Relaxed structures from a DFT study of the 180° domain wall on (11-20) in wurtzite SiC

They can include metastable forms and reference structures, such as a clean host or a free molecule. Learned potentials proposed many of the starting structures, and made any amorphous part.

The unit cell (SiC), relaxed in r2SCAN+rVV10:
{"group": "P6_3mc", "cell": {"a": 3.134, "c": 5.027}, "sites": [["C", "2b", "1/3", "2/3", 0.439], ["Si", "2b", "1/3", "2/3", 0.061]]}

The unit cell (SiC), relaxed in LDA:
{"group": "P6_3mc", "cell": {"a": 3.117, "c": 4.996}, "sites": [["C", "2b", "1/3", "2/3", 0.4392], ["Si", "2b", "1/3", "2/3", 0.0608]]}

The unit cell (SiC), relaxed in HSE06:
{"group": "P6_3mc", "cell": {"a": 3.132, "c": 5.018}, "sites": [["C", "2b", "1/3", "2/3", 0.4392], ["Si", "2b", "1/3", "2/3", 0.0608]]}

The unit cell (SiC), relaxed in r2SCAN:
{"group": "P6_3mc", "cell": {"a": 3.137, "c": 5.032}, "sites": [["C", "2b", "1/3", "2/3", 0.439], ["Si", "2b", "1/3", "2/3", 0.061]]}

The unit cell (SiC), relaxed in PBEsol:
{"group": "P6_3mc", "cell": {"a": 3.137, "c": 5.027}, "sites": [["C", "2b", "1/3", "2/3", 0.4392], ["Si", "2b", "1/3", "2/3", 0.0608]]}
